Relaxed point defects in CuMg2InS4 (I-42m)

Each is one defect in a periodic cell, named by the atoms that it adds and removes. Nearby atoms may have rearranged, and its site needn't be the most stable one. Unless it was free, the lattice is the bulk crystal's, which may come from another functional.

Fe in place of one In atom (Cu6FeIn5Mg12S24, charge -1, atomic moments summing to 3.7 μB), loosely relaxed in r2SCAN:
48
Lattice="2.8047 -8.4142 -5.5794 2.8047 8.4142 -5.5794 8.4142 -2.8047 5.5794" pbc="T T T"
Mg 5.638 -2.76 -8.307
Mg 8.377 -0.019 -8.312
Mg 5.597 2.758 -8.297
S 4.14 -4.153 -6.946
S 7.026 -1.393 -6.873
S 4.199 1.391 -6.877
In 5.609 -5.619 -5.581
Cu 8.385 -2.784 -5.616
Fe 5.613 0.001 -5.586
In 11.224 -0.009 -5.553
Cu 2.838 2.774 -5.616
Cu 2.81 8.407 -5.571
Cu 2.842 -2.781 -5.518
Cu 8.374 2.773 -5.545
S 4.205 -1.383 -4.284
S 7.019 1.387 -4.283
S 4.147 -7.075 -4.203
S 7.075 -4.159 -4.209
S 12.682 -4.157 -4.213
S 9.768 -1.493 -4.202
S 4.127 4.171 -4.209
Mg 5.579 -2.76 -2.856
Mg 5.622 2.757 -2.864
Mg 8.413 -5.615 -2.785
Mg 2.842 -0.019 -2.845
Mg 8.376 0.009 -2.843
Mg 11.224 2.796 -2.792
Mg 8.396 5.601 -2.788
Mg 11.258 -2.793 -2.738
S 9.872 -9.884 -1.373
S 6.964 -6.954 -1.352
S 9.878 -4.287 -1.358
S 4.286 -4.243 -1.378
S 1.348 -1.332 -1.388
S 6.94 -1.345 -1.375
S 4.268 1.341 -1.38
S 9.87 1.326 -1.386
S 6.928 4.243 -1.388
In 2.803 -2.802 -0.004
In 8.406 -2.809 -0.013
Cu 5.602 -0.002 0
In 8.417 2.801 -0.013
S 9.903 -6.969 1.392
S 6.944 -4.274 1.37
S 4.256 -1.33 1.383
S 9.866 -1.343 1.358
S 6.953 1.338 1.368
Mg 8.42 -0.006 2.789

Fe in place of one In atom (Cu6FeIn5Mg12S24, charge +1, atomic moments summing to 3.6 μB), relaxed in r2SCAN:
48
Lattice="2.8047 -8.4142 -5.5794 2.8047 8.4142 -5.5794 8.4142 -2.8047 5.5794" pbc="T T T"
Mg 5.611 -2.782 -8.325
Mg 8.392 0.002 -8.298
Mg 5.627 2.777 -8.309
S 4.147 -4.159 -6.935
S 6.99 -1.386 -6.833
S 4.235 1.378 -6.841
In 5.616 -5.634 -5.57
Cu 8.396 -2.785 -5.612
Fe 5.611 -0.003 -5.587
Cu 8.356 2.762 -5.567
Cu 2.852 -2.781 -5.546
S 4.242 -1.377 -4.328
S 6.977 1.373 -4.322
S 4.149 -7.088 -4.194
S 7.084 -4.158 -4.218
S 12.686 -4.147 -4.215
S 9.782 -1.485 -4.201
S 4.121 4.17 -4.224
Mg 2.835 -0.001 -2.855
Mg 8.415 -5.62 -2.782
Mg 5.604 -2.783 -2.841
Mg 8.381 -0.006 -2.839
Mg 5.597 2.783 -2.848
Mg 8.401 5.608 -2.781
Mg 11.246 -2.814 -2.736
S 9.887 -9.886 -1.369
S 4.283 -4.234 -1.368
S 1.357 -1.317 -1.399
S 6.93 -1.337 -1.377
S 4.274 1.33 -1.388
S 9.867 1.321 -1.396
S 6.922 4.251 -1.386
S 6.965 -6.95 -1.331
S 9.874 -4.287 -1.347
In 8.448 -8.415 0.032
In 2.802 -2.781 0.005
In 8.38 -2.821 -0.002
Cu 0.011 -0.007 -0.005
Cu 5.591 -0.007 -0.006
Cu 11.236 -0.031 -0.044
In 8.411 2.798 0
S 9.864 -1.347 1.338
S 9.923 -6.954 1.403
S 6.917 -4.291 1.372
S 4.249 -1.319 1.399
S 6.946 1.33 1.364
Mg 8.417 -5.609 2.789
Mg 8.423 -0.006 2.785

Fe in place of one In atom (Cu6FeIn5Mg12S24, charge +3, atomic moments summing to 3.6 μB), loosely relaxed in r2SCAN:
48
Lattice="2.8047 -8.4142 -5.5794 2.8047 8.4142 -5.5794 8.4142 -2.8047 5.5794" pbc="T T T"
Mg 5.592 -2.794 -8.317
Mg 8.397 0.023 -8.267
Mg 5.652 2.79 -8.3
S 4.155 -4.182 -6.914
S 6.978 -1.386 -6.789
S 4.244 1.377 -6.8
In 5.626 -5.668 -5.562
Cu 2.85 -2.798 -5.554
Cu 8.389 -2.793 -5.602
Fe 5.605 -0.005 -5.587
Cu 8.355 2.775 -5.573
In 11.274 -0.026 -5.538
S 4.249 -1.382 -4.383
S 6.966 1.377 -4.377
S 4.143 -7.102 -4.184
S 7.087 -4.173 -4.22
S 12.688 -4.143 -4.215
S 9.791 -1.5 -4.199
S 4.121 4.182 -4.23
Mg 2.83 0.001 -2.879
Mg 8.393 -0.005 -2.859
Mg 5.592 2.792 -2.853
Mg 8.42 -5.628 -2.761
Mg 5.611 -2.791 -2.847
Mg 8.395 5.612 -2.786
Mg 11.24 -2.836 -2.722
S 9.904 -9.908 -1.372
S 1.346 -1.302 -1.423
S 6.91 -1.306 -1.404
S 4.29 1.301 -1.398
S 9.877 1.324 -1.409
S 6.913 4.259 -1.383
S 6.981 -6.958 -1.289
S 9.867 -4.289 -1.317
S 4.279 -4.211 -1.335
In 8.361 -2.793 -0.019
In 2.787 -2.741 0.014
Cu 0.012 -0.015 -0.015
Cu 5.585 -0.009 0
Cu 11.231 -0.022 -0.045
In 8.41 2.793 0.011
S 6.904 -4.278 1.342
S 9.866 -1.34 1.319
S 9.938 -6.96 1.392
S 4.238 -1.291 1.412
S 6.941 1.326 1.37
Mg 8.417 -5.602 2.76
Mg 8.431 -0.007 2.786

Fe in place of one In atom (Cu6FeIn5Mg12S24, charge -3, atomic moments summing to 3.5 μB), loosely relaxed in r2SCAN:
48
Lattice="2.8047 -8.4142 -5.5794 2.8047 8.4142 -5.5794 8.4142 -2.8047 5.5794" pbc="T T T"
Cu 5.603 -0.013 -11.11
Mg 5.639 -2.769 -8.298
Mg 8.37 0.002 -8.303
Mg 5.62 2.773 -8.301
S 4.097 -4.128 -6.953
S 7.003 -1.381 -6.904
S 4.242 1.398 -6.902
In 5.6 -5.614 -5.617
Cu 8.378 -2.736 -5.632
Fe 5.609 -0.008 -5.569
Cu 2.88 2.766 -5.629
Cu 2.837 -2.787 -5.485
Cu 8.367 2.764 -5.483
S 7.088 -4.144 -4.252
S 4.223 -1.395 -4.26
S 4.142 -7.077 -4.215
S 12.665 -4.164 -4.194
S 7 1.388 -4.24
S 4.111 4.15 -4.164
S 9.74 -1.526 -4.138
Mg 5.592 -2.78 -2.86
Mg 2.836 -0.025 -2.866
Mg 8.395 -5.594 -2.801
Mg 8.368 0.008 -2.836
Mg 5.619 2.76 -2.844
Mg 8.415 5.605 -2.787
Mg 11.26 -2.781 -2.703
S 9.948 -9.945 -1.41
S 6.889 -6.855 -1.396
S 4.375 -4.309 -1.399
S 9.907 -4.332 -1.362
S 1.298 -1.26 -1.41
S 6.909 -1.327 -1.37
S 4.28 1.305 -1.38
S 9.883 1.319 -1.38
S 6.926 4.265 -1.378
In 2.803 -2.822 -0.069
In 8.39 -8.426 -0.038
In 8.411 -2.82 -0.045
Cu 5.583 -0.022 0.024
In 8.416 2.802 -0.027
S 9.886 -1.33 1.328
S 9.91 -6.954 1.433
S 6.943 -4.284 1.376
S 4.255 -1.325 1.428
S 6.95 1.337 1.37
Mg 8.43 -5.605 2.796
Mg 8.432 -0.024 2.775

Fe in place of one In atom (Cu6FeIn5Mg12S24, charge -2, atomic moments summing to 2.9 μB), relaxed in r2SCAN:
48
Lattice="2.8047 -8.4142 -5.5794 2.8047 8.4142 -5.5794 8.4142 -2.8047 5.5794" pbc="T T T"
Cu 5.609 -0.01 -11.149
Mg 5.644 -2.756 -8.308
Mg 8.361 -0.026 -8.303
Mg 5.597 2.761 -8.299
S 4.13 -4.146 -6.952
S 7.009 -1.395 -6.891
S 4.227 1.397 -6.893
In 5.607 -5.611 -5.582
Cu 8.37 -2.757 -5.627
Fe 5.617 -0.002 -5.572
In 11.206 -0.01 -5.55
Cu 2.86 2.757 -5.633
In 5.609 5.597 -5.588
Cu 2.847 -2.776 -5.508
Cu 8.374 2.765 -5.528
S 4.216 -1.396 -4.273
S 7.013 1.401 -4.264
S 4.142 -7.077 -4.209
S 12.674 -4.157 -4.211
S 7.083 -4.149 -4.214
S 9.756 -1.51 -4.181
S 4.117 4.161 -4.204
Mg 5.575 -2.76 -2.856
Mg 2.854 -0.035 -2.859
Mg 8.365 0.017 -2.853
Mg 5.627 2.759 -2.863
Mg 8.409 -5.608 -2.787
Mg 11.226 2.79 -2.789
Mg 8.394 5.598 -2.791
Mg 11.272 -2.777 -2.718
S 9.878 -9.894 -1.38
S 6.947 -6.937 -1.365
S 4.306 -4.258 -1.376
S 9.884 -4.292 -1.36
S 1.342 -1.324 -1.389
S 6.941 -1.346 -1.37
S 4.265 1.337 -1.38
S 9.878 1.311 -1.386
S 6.916 4.26 -1.382
In 8.419 -2.807 -0.009
Cu 5.599 -0.005 -0.004
In 8.416 2.803 -0.031
S 9.906 -6.96 1.392
S 6.948 -4.276 1.372
S 4.255 -1.327 1.387
S 9.88 -1.333 1.363
S 6.949 1.337 1.367
Mg 8.418 -0.009 2.787

Fe in place of one In atom (Cu6FeIn5Mg12S24, atomic moments summing to 4.5 μB), relaxed in r2SCAN:
48
Lattice="2.8047 -8.4142 -5.5794 2.8047 8.4142 -5.5794 8.4142 -2.8047 5.5794" pbc="T T T"
Mg 5.614 -2.78 -8.323
Mg 8.388 -0.005 -8.306
Mg 5.621 2.772 -8.312
S 4.145 -4.156 -6.932
S 6.992 -1.387 -6.839
S 4.232 1.38 -6.845
In 5.612 -5.638 -5.577
Cu 8.396 -2.78 -5.607
Fe 5.61 -0.002 -5.588
Cu 2.826 2.772 -5.618
Cu 8.362 2.766 -5.556
Cu 2.849 -2.776 -5.524
S 4.243 -1.373 -4.314
S 6.976 1.376 -4.316
S 4.146 -7.087 -4.194
S 7.079 -4.161 -4.22
S 12.686 -4.149 -4.214
S 9.787 -1.48 -4.202
S 4.125 4.173 -4.222
Mg 2.834 -0.003 -2.85
Mg 8.415 -5.619 -2.787
Mg 5.604 -2.782 -2.842
Mg 8.378 -0.006 -2.845
Mg 5.596 2.778 -2.847
Mg 8.401 5.609 -2.785
Mg 11.251 -2.811 -2.739
S 9.885 -9.886 -1.373
S 9.874 -4.285 -1.351
S 4.279 -4.237 -1.371
S 1.357 -1.323 -1.4
S 6.933 -1.339 -1.38
S 4.271 1.33 -1.385
S 9.863 1.322 -1.397
S 6.926 4.248 -1.389
S 6.966 -6.955 -1.34
In 8.448 -8.416 0.018
In 2.803 -2.78 -0.002
In 8.381 -2.816 -0.015
Cu 0.013 -0.009 0.004
Cu 5.597 -0.005 0.007
In 8.413 2.799 -0.002
S 9.86 -1.35 1.343
S 9.915 -6.957 1.403
S 6.923 -4.287 1.37
S 4.248 -1.324 1.396
S 6.951 1.333 1.367
Mg 8.417 -5.61 2.789
Mg 8.422 -0.005 2.788

Fe in place of one In atom (Cu6FeIn5Mg12S24, charge +2, atomic moments summing to 2.8 μB), relaxed in r2SCAN:
48
Lattice="2.8047 -8.4142 -5.5794 2.8047 8.4142 -5.5794 8.4142 -2.8047 5.5794" pbc="T T T"
Mg 5.607 -2.79 -8.309
Mg 8.395 0.005 -8.272
Mg 5.642 2.781 -8.293
S 4.147 -4.174 -6.919
S 6.985 -1.39 -6.793
S 4.242 1.374 -6.808
In 5.618 -5.66 -5.568
Cu 8.394 -2.797 -5.608
Fe 5.608 -0.007 -5.587
Cu 8.353 2.77 -5.567
Cu 2.848 -2.791 -5.541
In 11.269 -0.024 -5.541
S 4.241 -1.378 -4.362
S 6.97 1.377 -4.356
S 4.146 -7.1 -4.178
S 7.085 -4.172 -4.224
S 12.696 -4.149 -4.208
S 9.79 -1.498 -4.198
S 4.116 4.184 -4.234
Mg 5.613 -2.785 -2.854
Mg 2.826 0.013 -2.88
Mg 8.391 -0.005 -2.855
Mg 5.59 2.793 -2.857
Mg 8.418 -5.629 -2.774
Mg 8.396 5.608 -2.782
Mg 11.25 -2.826 -2.725
S 9.9 -9.901 -1.373
S 4.283 -4.213 -1.352
S 1.35 -1.301 -1.416
S 6.917 -1.318 -1.396
S 4.277 1.317 -1.402
S 9.863 1.327 -1.395
S 6.919 4.247 -1.383
S 6.976 -6.956 -1.302
S 9.871 -4.292 -1.334
Cu 11.236 -0.024 -0.059
In 2.791 -2.751 0.009
In 8.369 -2.803 -0.021
Cu 0.014 -0.014 -0.002
Cu 5.587 -0.004 -0.007
In 8.412 2.802 0.007
S 9.858 -1.329 1.314
S 9.933 -6.96 1.404
S 6.913 -4.284 1.353
S 4.246 -1.304 1.405
S 6.943 1.329 1.362
Mg 8.416 -5.606 2.778
Mg 8.421 -0.004 2.783
